Relaxed structures: BaTi0.75Ge0.25O3/CaSnO3 on BiAl0.25Sc0.75O3(001)

Each layer is strained to the substrate's lattice, and an alloy is one ordered cell. In a superlattice, the layers' middles were held while the interfaces relaxed.

Bulk BaTi0.75Ge0.25O3, strained in its (001) plane, started from a⁻a⁻c⁻ tilts (BaTi0.75Ge0.25O3), relaxed in r2SCAN:
{"group": "P4/mmm", "cell": {"a": 5.61, "c": 7.955}, "sites": [["Ba", "4i", 0, 0.5, 0.2514], ["Ge", "1d", 0.5, 0.5, 0.5], ["O", "2g", 0, 0, 0.2511], ["O", "2h", 0.5, 0.5, 0.2546], ["O", "4j", 0.2502, 0.2502, 0], ["O", "4k", 0.2536, 0.2536, 0.5], ["Ti", "1a", 0, 0, 0], ["Ti", "1b", 0, 0, 0.5], ["Ti", "1c", 0.5, 0.5, 0]]}

A superlattice of the two layers (11 Ba, 13 Ca, 3 Ge, 72 O, 13 Sn and 8 Ti atoms), relaxed in r2SCAN:
120
Lattice="5.61 0 0 0 5.61 0 0 0 47.5001" pbc="T T T"
O 4.13 1.253 0.107
O 4.379 4.119 0.105
Ba 5.601 2.785 2.039
O 0.078 5.609 2.022
Ba 2.801 5.592 2.034
O 2.713 2.802 2.055
O 1.421 1.411 4.015
O 4.172 1.428 3.962
Ge 2.805 2.794 4.007
O 1.407 4.176 4.014
O 4.168 4.178 3.962
Ti 0.03 5.597 3.957
O 2.809 2.803 5.939
Ba 5.604 2.799 5.967
Ba 2.813 5.606 5.966
O 5.6 5.607 5.974
Ti 0 0 7.955
O 1.404 1.404 7.955
O 4.206 1.404 7.955
Ti 2.805 2.805 7.955
O 1.404 4.206 7.955
O 4.206 4.206 7.955
O 0 0 9.952
Ba 2.805 0 9.955
Ba 0 2.805 9.955
O 2.805 2.805 9.98
Ti 0 0 11.932
O 1.423 1.423 11.932
O 4.187 1.423 11.932
Ge 2.805 2.805 11.932
O 1.423 4.187 11.932
O 4.187 4.187 11.932
O 0 0 13.912
Ba 2.805 0 13.909
Ba 0 2.805 13.909
O 2.805 2.805 13.884
Ti 0.006 0 15.911
O 1.395 1.407 15.901
O 4.197 1.41 15.916
Ti 2.808 2.805 15.89
O 1.398 4.206 15.895
O 4.196 4.201 15.91
Ba 2.788 0 17.89
Ba 0 2.82 17.896
O 2.765 2.808 17.944
O 0.016 5.592 17.885
O 4.196 1.399 19.788
Ti 5.565 0.052 19.89
O 1.432 1.367 19.929
Ge 2.811 2.841 19.87
O 4.156 4.205 19.854
O 1.473 4.207 19.982
Ca 2.843 0.116 21.612
O 2.946 2.594 21.744
O 5.334 0.025 21.807
Ba 0.021 2.861 21.783
O 1.81 4.567 23.439
O 1.149 1.7 23.739
Sn 2.815 2.813 23.849
Sn 0.08 5.597 23.865
O 4.004 1.173 24.16
O 4.518 3.951 24.184
O 0.57 0.137 25.848
Ca 5.603 2.529 25.82
O 2.298 3.07 25.829
Ca 2.891 5.388 25.754
O 3.944 1.134 27.344
O 4.523 3.922 27.386
Sn 2.832 2.819 27.795
Sn 0.009 5.603 27.805
O 1.139 1.675 28.189
O 1.687 4.467 28.254
Ca 0.078 3.076 29.745
Ca 2.744 0.274 29.763
O 3.394 2.586 29.766
O 5.031 5.406 29.767
O 1.122 1.674 31.308
O 1.683 4.479 31.308
Sn 0 0 31.731
Sn 2.805 2.805 31.731
O 3.927 1.131 32.154
O 4.488 3.936 32.154
O 0.576 0.21 33.702
Ca 5.547 2.534 33.702
O 2.229 3.015 33.702
Ca 2.868 5.339 33.702
O 3.927 1.131 35.25
O 4.488 3.936 35.25
Sn 0 0 35.673
Sn 2.805 2.805 35.673
O 1.122 1.674 36.096
O 1.683 4.479 36.096
Ca 2.742 0.271 37.644
O 3.381 2.595 37.644
Ca 0.063 3.076 37.644
O 5.034 5.4 37.644
O 1.124 1.679 39.187
O 1.683 4.484 39.187
Sn 0.002 0.007 39.608
Sn 2.805 2.812 39.607
O 3.933 1.144 40.041
O 4.483 3.95 40.045
O 0.59 0.222 41.573
Ca 5.537 2.543 41.587
O 2.22 3.029 41.574
Ca 2.88 5.346 41.58
O 3.93 1.137 43.128
O 4.49 3.948 43.146
Sn 0.018 0.009 43.532
Sn 2.788 2.808 43.531
O 1.1 1.704 43.971
O 1.698 4.504 43.98
O 3.32 2.631 45.482
O 5.152 5.484 45.525
Ca 2.763 0.226 45.579
Ca 0.029 3.044 45.578
O 1.261 1.491 47.201
O 1.5 4.369 47.189
Ti 5.529 0.027 47.391
Sn 2.813 2.833 47.453
